Relaxed structures from a DFT study of an O vacancy near the interface of SiO2 on Si(111)

They can include metastable forms and reference structures, such as a clean host or a free molecule. Learned potentials proposed many of the starting structures, and made any amorphous part.

A periodic cell (H12O169Si364, charge +2), relaxed in HSE06:
545
Lattice="11.5491 13.3358 0 -11.5491 13.3358 0 -0.2515 0.7446 30.4363" pbc="T T T"
Si -1.773 23.676 0.385
Si -1.997 3.612 0.553
Si 5.648 10.358 0.641
Si -3.92 13.535 0.63
Si -0.12 0.309 0.749
Si 1.984 3.44 0.703
Si 0.057 6.892 0.727
Si 3.756 6.936 0.722
Si -1.936 10.242 0.679
Si 1.887 10.279 0.721
Si -0.1 13.576 0.721
Si 7.621 13.553 0.658
Si 0.039 20.23 0.709
Si 3.795 20.29 0.744
Si 1.935 23.627 0.72
Si -5.886 10.331 0.755
Si -7.749 13.719 0.779
Si 3.762 13.732 0.77
Si 2.01 16.838 0.763
Si 5.705 16.933 0.828
Si -5.842 16.956 0.793
Si -3.82 20.244 0.761
Si -3.908 6.854 0.857
Si 7.719 9.243 1.161
Si -1.962 16.968 1.16
Si -0.061 2.534 1.449
Si -3.915 9.158 1.393
Si -9.685 12.536 1.438
Si 9.557 12.456 1.442
Si 7.673 15.802 1.42
Si -0.001 22.491 1.4
Si 1.922 5.704 1.481
Si -1.913 5.799 1.472
Si -0.018 9.132 1.485
Si 3.805 9.161 1.497
Si -5.851 12.535 1.522
Si -2.005 12.457 1.481
Si 1.869 12.511 1.47
Si 5.678 12.539 1.489
Si -3.931 15.77 1.459
Si 0.018 15.798 1.506
Si 1.924 19.092 1.481
Si -5.816 19.201 1.467
Si -7.743 9.16 1.561
Si -1.901 19.239 1.635
Si 5.689 19.151 1.586
Si -7.694 15.844 1.724
Si 3.853 15.835 1.757
Si 7.677 9.194 3.636
Si -0.057 2.505 3.822
Si -1.944 5.8 3.831
Si 1.89 5.77 3.84
Si -0.049 9.14 3.834
Si -3.906 9.155 3.782
Si 3.804 9.157 3.841
Si -9.682 12.51 3.811
Si -1.994 12.474 3.838
Si 1.863 12.491 3.835
Si 5.7 12.505 3.844
Si 9.562 12.459 3.804
Si 7.666 15.809 3.8
Si 1.893 19.128 3.848
Si -5.822 19.182 3.826
Si -0.049 22.494 3.78
Si -7.75 9.157 3.894
Si -5.836 12.505 3.873
Si -3.889 15.81 3.859
Si -0.05 15.823 3.898
Si 5.704 19.159 3.916
Si -7.736 15.839 4.018
Si 3.815 15.826 4.046
Si -1.939 19.158 3.972
Si -3.886 4.7 4.602
Si -1.984 8.036 4.6
Si 1.881 8.016 4.593
Si -5.812 8.057 4.648
Si 5.77 8.082 4.556
Si -7.77 11.394 4.64
Si -3.914 11.362 4.621
Si -0.059 11.368 4.613
Si 3.786 11.38 4.633
Si 7.635 11.364 4.575
Si -1.976 14.691 4.64
Si 9.58 14.694 4.589
Si -3.908 18.05 4.619
Si -1.989 21.433 4.589
Si 1.862 21.368 4.602
Si -0.051 24.712 4.59
Si -0.04 4.702 4.652
Si 3.822 4.741 4.685
Si -9.699 14.713 4.652
Si -5.808 14.702 4.696
Si 1.868 14.687 4.691
Si 5.765 14.702 4.678
Si -0.015 18.039 4.685
Si 3.797 18.061 4.725
Si 1.874 8.029 6.948
Si 5.746 8.065 6.934
Si 7.642 11.36 6.945
Si -3.892 4.709 6.959
Si -0.048 4.706 6.995
Si 3.809 4.727 7.019
Si -1.984 8.038 6.969
Si -5.818 8.054 6.999
Si -7.765 11.385 7
Si -3.907 11.363 6.98
Si -0.066 11.37 6.97
Si 3.786 11.377 6.991
Si -9.695 14.705 7.009
Si -5.812 14.704 7.037
Si -1.983 14.703 6.999
Si 1.852 14.698 7.043
Si 5.742 14.699 7.019
Si 9.571 14.698 6.956
Si -0.038 18.044 7.027
Si -3.905 18.052 6.976
Si -1.987 21.402 6.966
Si 1.863 21.375 6.96
Si -0.06 24.71 6.954
Si 3.794 18.055 7.052
Si -1.978 3.588 7.743
Si 3.814 6.956 7.742
Si 1.855 10.248 7.743
Si -0.071 0.249 7.776
Si 1.876 3.601 7.771
Si -3.902 6.927 7.775
Si -0.049 6.935 7.755
Si -5.835 10.274 7.78
Si -1.981 10.257 7.769
Si 5.722 10.271 7.758
Si -7.76 13.604 7.797
Si -3.897 13.575 7.785
Si -0.075 13.578 7.797
Si 3.801 13.595 7.794
Si 7.661 13.573 7.76
Si -5.815 16.939 7.773
Si -1.983 16.937 7.754
Si 1.874 16.928 7.81
Si 5.742 16.935 7.76
Si -3.905 20.281 7.76
Si -0.058 20.284 7.758
Si 3.794 20.287 7.772
Si -1.98 23.614 7.766
Si 1.852 23.593 7.75
Si -0.083 0.247 10.137
Si -1.984 3.596 10.092
Si 1.87 3.6 10.12
Si -3.91 6.931 10.139
Si -0.045 6.934 10.113
Si 3.798 6.94 10.095
Si 1.842 10.241 10.098
Si -5.836 10.272 10.136
Si -1.983 10.262 10.133
Si 5.717 10.268 10.12
Si -3.911 13.576 10.134
Si 7.644 13.574 10.115
Si -5.811 16.936 10.113
Si -1.988 16.943 10.104
Si 5.743 16.934 10.102
Si -3.914 20.278 10.129
Si -0.051 20.281 10.119
Si 3.791 20.277 10.119
Si -1.982 23.609 10.133
Si 1.84 23.584 10.106
Si -7.763 13.603 10.163
Si -0.087 13.58 10.151
Si 3.79 13.599 10.158
Si 1.867 16.935 10.152
Si -0.069 2.486 10.873
Si -1.967 5.823 10.879
Si 1.884 5.822 10.901
Si -0.074 9.14 10.94
Si -7.775 9.163 10.883
Si -3.906 9.162 10.917
Si 3.78 9.157 10.871
Si -9.701 12.462 10.891
Si -5.836 12.483 10.947
Si 1.85 12.455 10.882
Si 5.722 12.48 10.932
Si -3.892 15.803 10.882
Si -0.078 15.821 10.882
Si 7.659 15.799 10.875
Si -7.74 15.854 10.893
Si 3.819 15.85 10.891
Si 5.703 19.146 10.904
Si -5.848 19.152 10.898
Si -1.975 19.174 10.88
Si 1.876 19.166 10.915
Si -3.903 22.505 10.914
Si -0.076 22.485 10.949
Si -2.011 12.473 10.961
Si 9.543 12.482 10.961
Si -0.071 2.486 13.216
Si -1.955 5.825 13.226
Si 3.766 9.152 13.213
Si -9.717 12.445 13.239
Si 1.831 12.438 13.226
Si -3.883 15.797 13.226
Si -0.078 15.823 13.22
Si 7.666 15.794 13.222
Si -7.73 15.879 13.238
Si 3.827 15.878 13.235
Si -1.963 19.179 13.229
Si 3.762 22.499 13.224
Si 1.888 5.817 13.267
Si -0.094 9.128 13.316
Si -3.908 9.164 13.276
Si -5.846 12.484 13.315
Si -2.044 12.48 13.332
Si 5.709 12.482 13.301
Si 9.51 12.486 13.335
Si -5.865 19.138 13.255
Si 5.69 19.134 13.263
Si 1.885 19.171 13.276
Si -3.906 22.505 13.276
Si -0.096 22.475 13.328
Si -9.659 14.709 13.846
Si 1.893 14.706 13.818
Si -3.88 4.694 13.915
Si -5.855 8.047 13.942
Si 5.701 8.046 13.944
Si -3.89 18.039 13.899
Si -0.04 4.698 14.02
Si 1.871 8.034 14.049
Si -7.788 11.361 14.05
Si 3.768 11.355 14.024
Si -5.828 14.742 14.016
Si 5.726 14.735 14.02
Si -0.044 18.046 14
Si -2.031 8.007 14.12
Si -0.118 11.364 14.064
Si -1.971 14.718 14.101
Si 9.582 14.726 14.096
Si -2.032 21.36 14.139
Si 1.87 21.39 14.073
Si -0.115 24.71 14.08
Si -3.956 11.349 14.187
Si 7.597 11.354 14.187
Si -7.773 18.064 14.185
Si 3.773 18.067 14.175
Si -9.623 14.681 16.131
Si 1.928 14.677 16.097
Si -3.877 18.008 16.202
Si 7.683 17.994 16.226
Si -5.871 8.047 16.258
Si 5.693 8.039 16.261
Si -0.015 18.051 16.341
Si -0.014 4.699 16.373
Si 1.873 8.034 16.405
Si -0.19 11.35 16.422
Si 3.723 11.339 16.372
Si -7.831 11.351 16.405
Si 5.719 14.74 16.364
Si -5.833 14.755 16.356
Si 1.875 21.405 16.435
Si -0.186 24.705 16.442
Si -2.077 7.936 16.513
Si -1.946 14.738 16.488
Si 9.606 14.746 16.483
Si -2.07 21.297 16.541
Si -4.008 11.322 16.606
Si 7.545 11.326 16.61
Si -7.779 18.065 16.636
Si 3.763 18.073 16.618
Si -7.747 13.599 17.037
Si 0.071 13.612 17.033
Si 3.795 13.584 17.014
Si -4.11 6.791 17.129
Si 1.75 10.27 17.107
Si -11.486 13.629 17.066
Si -3.943 13.637 17.149
Si 1.812 16.78 17.128
Si -1.951 17.026 17.149
Si 5.793 16.977 17.135
Si -4.088 20.128 17.146
Si 1.82 3.438 17.177
Si -1.943 3.677 17.212
Si -0.045 6.915 17.163
Si 7.625 13.637 17.158
Si -5.741 16.984 17.153
Si -0.036 20.264 17.155
Si 1.742 23.641 17.175
Si 3.85 7.051 17.297
Si -2.072 10.144 17.313
Si -6.004 10.157 17.279
Si 5.549 10.156 17.265
Si 3.842 20.393 17.308
Si -2.061 23.513 17.348
H 3.734 13.629 18.493
H -7.8 13.66 18.516
O 0.576 13.765 18.605
O -4.657 6.475 18.678
O 1.602 10.3 18.738
O -11.033 13.795 18.655
O 1.521 16.315 18.703
O 6.133 17.216 18.741
O -4.593 19.793 18.704
O 1.556 2.962 18.76
O -4.149 13.845 18.773
O 7.492 13.852 18.786
O -5.377 17.215 18.757
O -1.881 17.301 18.775
O 1.569 23.721 18.812
O -1.838 3.897 18.854
O 4.137 7.448 18.898
O -6.322 9.851 18.891
O 5.235 9.857 18.878
O 4.114 20.787 18.913
O -2.028 9.894 18.959
O -1.989 23.342 19.006
Si 0.178 6.792 19.491
Si 1.209 14.946 19.512
Si 0.147 20.179 19.483
Si -10.358 14.943 19.572
Si -4.958 18.508 19.648
Si 6.551 18.517 19.617
H 1.233 5.813 19.839
Si 4.525 8.736 19.838
Si -7.039 8.736 19.853
H 1.172 19.195 19.897
O -3.596 11.63 20.04
O -1.333 19.651 19.991
O -1.266 6.227 20.061
O 0.611 8.246 20.114
Si -3.548 13.234 20.121
Si -2.021 18.178 20.129
O 0.569 21.638 20.108
Si -2.046 4.802 20.189
Si 1.594 9.542 20.155
O 7.982 11.694 20.177
Si 8.027 13.3 20.183
Si 1.574 22.911 20.206
O -2.032 13.732 20.3
O -9.053 14.361 20.333
O 2.547 14.437 20.261
O -3.633 4.931 20.433
Si -2.674 10.349 20.369
O 9.532 13.795 20.441
Si -2.646 23.732 20.43
O 3.13 9.195 20.508
O -3.6 18.238 20.49
O 3.113 22.547 20.519
O -6.223 18.732 20.649
O 5.308 18.712 20.649
O 0.125 15.187 20.675
O 0.132 1.885 20.759
O -6.058 8.501 21.144
O 5.514 8.503 21.124
O -3.606 9.247 21.088
O -3.575 22.585 21.074
O 1.086 10.591 21.263
O -1.246 17.448 21.318
O -1.528 10.701 21.431
O -4.397 13.708 21.375
O 7.136 13.866 21.365
Si -0.923 14.18 21.372
O 1.085 23.899 21.401
O -1.503 4.082 21.509
Si 10.656 14.22 21.499
O -1.519 24.037 21.544
O -6.839 14.633 21.601
O 4.718 14.81 21.597
Si 3.118 14.836 21.707
Si -8.429 14.72 21.768
O -0.168 12.869 21.916
Si 6.676 9.185 22.038
Si -0.151 11.261 22.03
O -0.151 26.217 22.022
Si -4.889 9.165 22.068
O 2.601 16.32 22.121
Si -0.149 24.61 22.139
O -8.861 16.211 22.227
Si -6.412 18.855 22.248
Si 5.184 18.844 22.252
Si -5.516 14.179 22.389
Si 5.999 14.264 22.39
O -1.561 15.098 22.548
O 1.3 6.641 22.58
O -5.328 10.618 22.646
O 6.265 10.659 22.57
O 1.404 20.248 22.566
O -4.927 6.089 22.68
O 3.865 6.415 22.73
O 10.093 15.096 22.749
Si -1.145 16.662 22.706
O -5.012 19.476 22.723
O 3.935 19.777 22.719
Si -1.14 3.359 22.88
H 0.479 6.972 22.941
O -8.97 13.717 22.945
O 2.607 13.809 22.86
H 0.542 20.455 22.923
O -6.475 17.43 23.004
O 5.088 17.445 23.058
O 0.398 3.58 23.215
O 5.568 13.018 23.292
O -4.899 15.381 23.257
O 0.317 16.77 23.334
O -5.937 13.009 23.394
O 6.605 15.369 23.385
O -4.501 8.405 23.466
Si 1.901 16.75 23.521
O -4.51 21.794 23.46
Si 1.93 3.378 23.567
Si 2.497 6.279 23.605
O -0.049 10.867 23.582
Si 2.554 19.702 23.563
O -2.114 17.405 23.728
O -0.071 24.276 23.746
Si -5.554 11.556 23.933
Si 5.995 11.588 23.853
Si -4.552 6.889 24.015
O 2.359 18.185 24.036
Si -4.596 20.29 24.032
O -1.893 4.007 24.135
O 2.49 4.756 24.14
Si -5.602 16.579 24.051
Si 5.967 16.631 24.135
Si 2.236 14.087 24.418
Si -9.33 14.006 24.497
O -3.143 6.338 24.626
O -3.186 19.692 24.577
O 0.715 13.666 24.7
O -9.444 15.588 24.722
O 2.319 15.678 24.656
O -6.818 11.082 24.838
O 4.773 11.084 24.767
O 7.283 11.737 24.849
O -4.45 17.421 24.795
O 7.185 17.424 24.808
Si -2.989 18.096 24.841
O -4.253 11.686 24.898
H 9.804 12.997 24.914
H -1.726 13.145 24.9
O -10.789 13.387 24.883
O 2.299 7.149 24.963
Si 0.674 10.633 24.993
O 2.255 10.925 24.96
O 2.459 20.523 24.971
Si -2.937 4.775 25.062
O 5.786 19.94 25.077
Si 0.67 23.894 25.104
O -6.602 16 25.19
O -5.743 20.068 25.169
O 2.181 24.338 25.243
O 0.552 9.073 25.345
O 4.995 16.199 25.348
O 0.607 22.329 25.34
O 3.271 13.285 25.367
O -8.237 13.307 25.454
Si 3.515 11.698 25.569
Si -8.005 11.728 25.714
Si -0.476 13.137 25.655
Si -0.544 26.399 25.728
Si 1.443 7.947 26.073
O -0.01 11.628 26.075
Si 1.579 21.252 26.09
O -2.296 17.861 26.276
Si 7.496 11.869 26.444
O -0.221 24.779 26.364
Si -3.984 11.975 26.467
O -2.487 4.655 26.613
Si -5.882 19.446 26.661
Si 5.744 19.573 26.658
O -3.964 13.549 26.831
Si -6.646 16.381 26.762
O -2.655 24.441 26.782
O -2.588 11.292 26.905
O 7.54 13.409 26.919
O -0.671 14.096 26.943
Si 5.076 16.559 26.918
O -6.069 17.873 26.861
O 0.335 7.13 26.95
O 0.508 20.404 26.973
O 2.488 8.558 27.147
O 10.803 13.911 27.051
O 5.786 18.01 27.055
O -4.486 6.974 27.178
O 3.782 11.46 27.152
O 2.552 21.963 27.165
O 6.391 11.075 27.266
O -5.155 11.31 27.325
O -7.744 11.502 27.287
O 4.396 20.132 27.323
O 4.398 6.769 27.367
O -8.102 16.405 27.426
O -4.481 19.766 27.36
O -5.795 15.294 27.594
O 3.63 16.637 27.603
O -2.033 20.467 27.634
Si -1.367 24.108 27.649
O 5.897 15.387 27.662
O 8.454 15.718 27.727
O -3.311 15.912 27.722
Si -2.292 17.129 27.704
O -0.727 22.663 27.694
O -0.656 3.127 27.778
O -0.908 9.365 27.817
Si -2.175 3.692 27.87
Si 7.291 14.643 27.945
Si -4.337 14.698 27.902
O 1.443 15.285 27.911
Si 3.733 8.057 28.041
O -6.601 9.246 28.036
Si 4.993 10.811 28.001
O -10.097 14.946 28.033
Si -0.593 21.061 27.967
Si 3.817 21.441 28.039
Si -0.141 1.639 28.12
O -2.066 7.038 28.124
Si -0.631 7.777 28.084
O 4.837 9.219 28.112
Si -2.232 10.257 28.091
Si -6.479 10.85 28.069
Si -0.133 15.065 28.102
O -0.845 16.533 28.07
O -3.474 9.222 28.212
Si -3.565 7.614 28.299
Si -3.272 19.774 28.379
Si -8.924 15.851 28.682
Si 2.641 16.017 28.7
O -2.765 18.263 28.809
O -1.596 24.62 29.162
O -2.363 4.373 29.328
O -4.249 14.165 29.423
O 1.998 3.749 29.548
O 0.039 7.599 29.533
O 3.287 7.671 29.53
O -2.094 11.08 29.47
O 5.073 11.414 29.486
O 7.321 14.099 29.457
O -0.445 14.364 29.519
O -0.207 20.823 29.501
O 3.384 21.086 29.54
O -6.422 11.334 29.589
O 10.93 14.443 29.551
O -8.034 14.857 29.605
O 3.401 14.903 29.608
O 2.009 17.222 29.602
O -3.757 20.66 29.616
O -4.263 7.247 29.69
H 1.637 11.014 29.666
H -6.176 17.618 29.742
H 1.739 24.338 29.663
H 5.294 17.685 29.784
